Relaxed structures from a DFT study of Be in place of Al at the 180° domain wall on (10-10) in wurtzite AlN

They can include metastable forms and reference structures, such as a clean host or a free molecule. Learned potentials proposed many of the starting structures, and made any amorphous part.

The defect with the wall at one place (Al107BeN108, charge -1), relaxed in r2SCAN+rVV10:
216
Lattice="9.9454 0 0 0 9.3111 0 -0.0006 1.5534 24.2525" pbc="T T T"
N 2.72 2.242 0.94
Al 4.641 2.242 0.949
N 7.693 2.242 0.941
N 2.72 5.346 0.94
Al 4.641 5.346 0.949
N 7.693 5.346 0.941
N 2.72 8.449 0.94
Al 4.641 8.45 0.949
N 7.694 8.45 0.94
Al 9.614 2.242 0.951
Al 9.614 5.346 0.95
Al 9.614 8.45 0.95
N 0.251 0.69 1.818
Al 2.14 0.69 1.81
N 5.224 0.69 1.816
Al 7.113 0.69 1.809
N 0.251 3.794 1.819
Al 2.139 3.794 1.81
N 5.223 3.794 1.817
Al 7.113 3.794 1.81
N 0.251 6.898 1.818
Al 2.14 6.898 1.809
N 5.224 6.898 1.816
Al 7.112 6.898 1.809
N 2.73 0.69 3.604
Al 4.626 0.69 3.616
N 7.703 0.69 3.604
Al 9.599 0.69 3.619
N 2.729 3.794 3.605
Al 4.625 3.794 3.617
N 7.702 3.794 3.604
Al 9.599 3.794 3.62
N 2.73 6.898 3.604
Al 4.626 6.898 3.616
N 7.703 6.898 3.604
Al 9.599 6.898 3.619
N 0.244 2.241 4.504
Al 2.143 2.241 4.509
N 5.217 2.242 4.501
Al 7.117 2.242 4.507
N 0.244 5.347 4.504
Al 2.143 5.347 4.508
N 5.217 5.346 4.501
Al 7.117 5.346 4.507
N 0.244 8.45 4.505
Al 2.143 8.45 4.509
N 5.217 8.45 4.501
Al 7.117 8.45 4.508
N 2.732 2.241 6.294
Al 4.63 2.241 6.304
N 7.704 2.242 6.292
Al 9.603 2.238 6.311
N 2.732 5.348 6.294
Al 4.63 5.348 6.304
N 7.704 5.346 6.292
Al 9.603 5.35 6.311
N 2.732 8.45 6.293
Al 4.63 8.45 6.304
N 7.705 8.45 6.293
Al 9.604 8.45 6.313
N 0.245 0.689 7.199
Al 2.141 0.688 7.205
N 5.22 0.69 7.189
Al 7.12 0.689 7.202
N 0.246 3.794 7.189
Al 2.143 3.794 7.197
N 5.219 3.794 7.188
Al 7.118 3.794 7.197
N 0.245 6.899 7.199
Al 2.141 6.901 7.205
N 5.22 6.898 7.189
Al 7.12 6.899 7.203
N 2.737 0.686 8.985
Al 4.637 0.682 8.995
N 7.708 0.695 8.98
Al 9.611 0.667 9.026
N 2.737 3.794 8.981
Al 4.634 3.795 8.992
N 7.704 3.794 8.98
Al 9.606 3.795 8.995
N 2.737 6.903 8.985
Al 4.637 6.907 8.995
N 7.708 6.894 8.98
Al 9.611 6.922 9.026
N 0.251 2.245 9.873
Al 2.142 2.239 9.876
N 5.22 2.242 9.876
Al 7.118 2.239 9.879
N 0.251 5.343 9.873
Al 2.142 5.35 9.876
N 5.22 5.346 9.876
Al 7.118 5.35 9.879
N 5.243 8.45 9.876
N 0.231 8.45 9.922
Al 2.103 8.45 9.898
Al 7.157 8.45 9.906
N 2.739 2.235 11.667
Al 4.63 2.232 11.681
N 7.715 2.247 11.665
Al 9.606 2.208 11.679
N 7.715 5.342 11.665
N 2.739 5.354 11.667
Al 4.63 5.357 11.681
Al 9.606 5.381 11.679
Al 4.646 8.45 11.676
N 2.767 8.45 11.663
N 7.77 8.45 11.665
Be 9.571 8.45 11.678
N 0.233 3.794 12.529
Al 2.15 3.795 12.523
N 5.207 3.795 12.536
Al 7.134 3.795 12.527
N 0.204 6.949 12.512
Al 2.103 6.922 12.507
N 5.24 6.899 12.532
Al 7.186 6.923 12.523
N 0.204 9.952 12.512
Al 2.103 9.978 12.507
N 5.24 10.001 12.532
Al 7.186 9.977 12.523
Al 0.332 3.795 14.401
N 2.254 3.795 14.408
Al 5.303 3.795 14.408
N 7.222 3.795 14.414
Al 0.309 6.913 14.372
N 2.241 6.901 14.4
Al 5.318 6.899 14.398
N 7.233 6.899 14.419
Al 0.309 9.987 14.372
N 2.24 10 14.4
Al 5.318 10.001 14.398
N 7.233 10.002 14.419
Al 2.829 2.235 15.253
N 4.721 2.239 15.28
Al 7.811 2.243 15.267
N 9.696 2.24 15.278
Al 7.811 5.347 15.267
N 9.696 5.349 15.278
Al 2.829 5.355 15.253
N 4.721 5.35 15.28
Al 2.828 8.45 15.25
N 4.723 8.45 15.278
Al 7.813 8.45 15.271
N 9.693 8.45 15.293
Al 0.35 2.24 17.062
N 2.246 2.242 17.069
Al 5.32 2.242 17.066
N 7.216 2.243 17.075
Al 0.35 5.35 17.062
N 2.246 5.348 17.069
Al 5.32 5.348 17.066
N 7.217 5.346 17.075
Al 0.352 8.451 17.066
N 2.248 8.45 17.07
Al 5.319 8.45 17.065
N 7.214 8.45 17.078
Al 2.831 3.795 17.953
N 4.731 3.795 17.967
Al 7.806 3.795 17.959
N 9.706 3.795 17.965
Al 2.832 6.899 17.955
N 4.731 6.898 17.969
Al 7.806 6.899 17.96
N 9.705 6.898 17.97
Al 2.832 10.002 17.955
N 4.731 10.002 17.969
Al 7.806 10.002 17.96
N 9.705 10.002 17.97
Al 0.347 3.795 19.754
N 2.246 3.795 19.758
Al 5.319 3.795 19.756
N 7.219 3.795 19.761
Al 0.347 6.898 19.757
N 2.246 6.899 19.759
Al 5.319 6.899 19.756
N 7.218 6.899 19.762
Al 0.347 10.003 19.757
N 2.246 10.002 19.759
Al 5.319 10.002 19.756
N 7.219 10.003 19.762
Al 2.837 2.244 20.645
Al 7.81 2.243 20.648
Al 2.837 5.347 20.645
Al 7.81 5.347 20.647
Al 2.837 8.451 20.646
Al 7.81 8.451 20.648
N 4.733 2.244 20.657
N 9.706 2.244 20.658
N 4.733 5.347 20.657
N 9.706 5.346 20.658
N 4.733 8.451 20.658
N 9.706 8.451 20.659
N 2.239 2.244 22.445
N 7.211 2.244 22.446
N 2.239 5.347 22.445
N 7.211 5.347 22.446
N 2.239 8.451 22.445
N 7.211 8.451 22.446
Al 0.35 2.244 22.455
Al 5.323 2.244 22.454
Al 0.35 5.347 22.455
Al 5.323 5.347 22.454
Al 0.35 8.451 22.455
Al 5.322 8.451 22.454
Al 2.821 3.795 23.314
N 4.741 3.795 23.322
Al 7.794 3.795 23.315
N 9.714 3.795 23.323
Al 2.821 6.899 23.314
N 4.741 6.899 23.322
Al 7.794 6.899 23.315
N 9.714 6.899 23.322
Al 2.821 10.003 23.314
N 4.741 10.003 23.321
Al 7.794 10.003 23.315
N 9.714 10.003 23.322

The defect with the wall at one place (Al107BeN108, charge -1), relaxed in r2SCAN+rVV10:
216
Lattice="9.9454 0 0 0 9.3111 0 -0.0006 1.5534 24.2525" pbc="T T T"
N 2.72 2.242 0.941
Al 4.64 2.242 0.95
N 7.693 2.242 0.941
N 2.72 5.346 0.941
Al 4.64 5.346 0.949
N 7.693 5.346 0.94
N 2.72 8.449 0.94
Al 4.64 8.45 0.949
N 7.693 8.449 0.94
Al 9.613 8.449 0.95
Al 9.613 2.242 0.951
Al 9.613 5.346 0.95
N 0.25 0.69 1.818
Al 2.139 0.69 1.81
N 5.223 0.69 1.816
Al 7.112 0.69 1.809
N 0.25 3.794 1.819
Al 2.139 3.794 1.81
N 5.223 3.794 1.817
Al 7.112 3.794 1.81
N 0.25 6.898 1.818
Al 2.139 6.898 1.81
N 5.223 6.898 1.816
Al 7.112 6.898 1.809
N 2.73 0.69 3.605
Al 4.625 0.69 3.616
N 7.702 0.69 3.604
Al 9.598 0.69 3.619
N 2.729 3.794 3.606
Al 4.625 3.794 3.617
N 7.702 3.794 3.604
Al 9.598 3.794 3.62
N 2.729 6.898 3.604
Al 4.625 6.898 3.616
N 7.702 6.898 3.604
Al 9.598 6.898 3.619
N 0.244 2.241 4.505
Al 2.143 2.241 4.509
N 5.217 2.242 4.501
Al 7.117 2.242 4.507
N 0.244 5.347 4.505
Al 2.143 5.347 4.509
N 5.217 5.346 4.501
Al 7.117 5.346 4.507
N 0.244 8.45 4.505
Al 2.143 8.45 4.509
N 5.217 8.45 4.501
Al 7.117 8.45 4.508
N 2.731 2.241 6.295
Al 4.629 2.241 6.304
N 7.704 2.242 6.292
Al 9.603 2.238 6.311
N 2.732 5.348 6.295
Al 4.629 5.348 6.304
N 7.704 5.347 6.292
Al 9.603 5.351 6.311
N 2.732 8.45 6.294
Al 4.63 8.45 6.304
N 7.705 8.45 6.292
Al 9.604 8.45 6.313
N 0.245 0.689 7.2
Al 2.142 0.688 7.206
N 5.22 0.69 7.189
Al 7.121 0.689 7.203
N 0.246 3.794 7.189
Al 2.143 3.794 7.199
N 5.22 3.794 7.188
Al 7.119 3.794 7.196
N 0.246 6.9 7.2
Al 2.142 6.901 7.206
N 5.22 6.898 7.189
Al 7.121 6.899 7.203
N 2.737 0.685 8.987
Al 4.635 0.682 8.995
N 7.709 0.694 8.979
Al 9.61 0.667 9.026
N 2.737 3.794 8.981
Al 4.633 3.794 8.99
N 7.705 3.794 8.979
Al 9.606 3.794 8.993
N 2.736 6.904 8.987
Al 4.635 6.907 8.995
N 7.709 6.894 8.979
Al 9.61 6.922 9.026
N 0.252 2.246 9.872
Al 2.145 2.239 9.882
N 5.222 2.242 9.876
Al 7.123 2.239 9.882
N 0.252 5.343 9.872
Al 2.145 5.35 9.882
N 5.222 5.347 9.876
Al 7.123 5.349 9.882
N 5.244 8.45 9.876
Al 7.16 8.45 9.908
N 0.229 8.45 9.929
Al 2.105 8.45 9.907
N 2.736 2.237 11.671
Al 4.636 2.235 11.675
N 7.709 2.246 11.666
Al 9.612 2.208 11.672
N 7.709 5.343 11.666
N 2.736 5.352 11.671
Al 4.636 5.354 11.675
Al 9.612 5.381 11.672
Al 4.652 8.45 11.67
N 7.757 8.45 11.669
N 2.764 8.45 11.668
Be 9.581 8.45 11.671
Al 2.137 3.795 12.549
N 0.226 6.943 12.533
Al 2.1 6.922 12.539
Al 7.158 6.922 12.541
N 0.226 9.957 12.533
Al 2.1 9.979 12.539
Al 7.158 9.978 12.541
N 0.245 3.794 12.553
N 5.221 3.794 12.563
Al 7.121 3.795 12.55
N 5.243 6.898 12.563
N 5.243 10.002 12.563
Al 9.603 3.795 14.345
N 2.74 6.901 14.343
Al 4.63 6.9 14.345
Al 9.606 6.917 14.313
N 2.74 10 14.343
Al 4.63 10 14.345
Al 9.606 9.983 14.313
N 2.739 3.795 14.35
Al 4.627 3.795 14.355
N 7.712 3.795 14.353
N 7.714 6.899 14.357
N 7.715 10.001 14.357
N 0.232 2.236 15.215
Al 2.15 2.237 15.201
N 5.208 2.242 15.225
Al 7.132 2.239 15.208
N 5.208 5.347 15.225
N 0.232 5.353 15.215
Al 2.15 5.352 15.201
Al 7.132 5.351 15.208
N 0.237 8.45 15.228
Al 2.153 8.45 15.206
N 5.207 8.45 15.226
Al 7.131 8.45 15.21
Al 0.329 2.24 17.085
N 2.251 2.242 17.093
Al 5.306 2.243 17.094
N 7.224 2.243 17.099
Al 0.329 5.349 17.085
N 2.251 5.348 17.093
Al 5.306 5.347 17.094
N 7.224 5.346 17.099
Al 0.332 8.451 17.09
N 2.254 8.45 17.098
Al 5.304 8.45 17.094
N 7.223 8.45 17.101
Al 2.832 3.795 17.948
N 4.721 3.795 17.971
Al 7.808 3.795 17.952
N 9.696 3.795 17.967
Al 2.833 6.898 17.951
N 4.722 6.898 17.973
Al 7.808 6.899 17.953
N 9.695 6.898 17.972
Al 2.833 10.003 17.951
N 4.722 10.003 17.973
Al 7.808 10.002 17.953
N 9.695 10.002 17.972
Al 0.347 3.795 19.758
N 2.244 3.795 19.758
Al 5.319 3.795 19.761
N 7.217 3.795 19.761
Al 0.347 6.898 19.76
N 2.244 6.898 19.76
Al 5.32 6.899 19.762
N 7.217 6.899 19.762
Al 0.347 10.003 19.76
N 2.244 10.003 19.76
Al 5.32 10.003 19.762
N 7.217 10.003 19.761
Al 2.834 2.244 20.644
Al 7.807 2.243 20.645
Al 2.833 5.346 20.644
Al 7.807 5.347 20.645
Al 2.834 8.451 20.645
Al 7.807 8.451 20.646
N 4.731 2.244 20.658
N 9.704 2.244 20.657
N 4.731 5.347 20.658
N 9.704 5.346 20.657
N 4.731 8.451 20.658
N 9.704 8.451 20.658
N 2.237 2.244 22.445
N 7.21 2.244 22.446
N 2.237 5.347 22.445
N 7.21 5.347 22.446
N 2.237 8.451 22.445
N 7.21 8.451 22.446
Al 0.349 2.244 22.455
Al 5.321 2.244 22.455
Al 0.349 5.347 22.455
Al 5.321 5.347 22.455
Al 0.349 8.451 22.455
Al 5.321 8.451 22.455
Al 2.819 3.795 23.314
N 4.74 3.795 23.322
Al 7.793 3.795 23.314
N 9.713 3.795 23.322
Al 2.819 6.899 23.314
N 4.74 6.899 23.322
Al 7.793 6.899 23.314
N 9.713 6.899 23.322
Al 2.819 10.003 23.314
N 4.74 10.003 23.322
Al 7.792 10.003 23.314
N 9.713 10.003 23.322
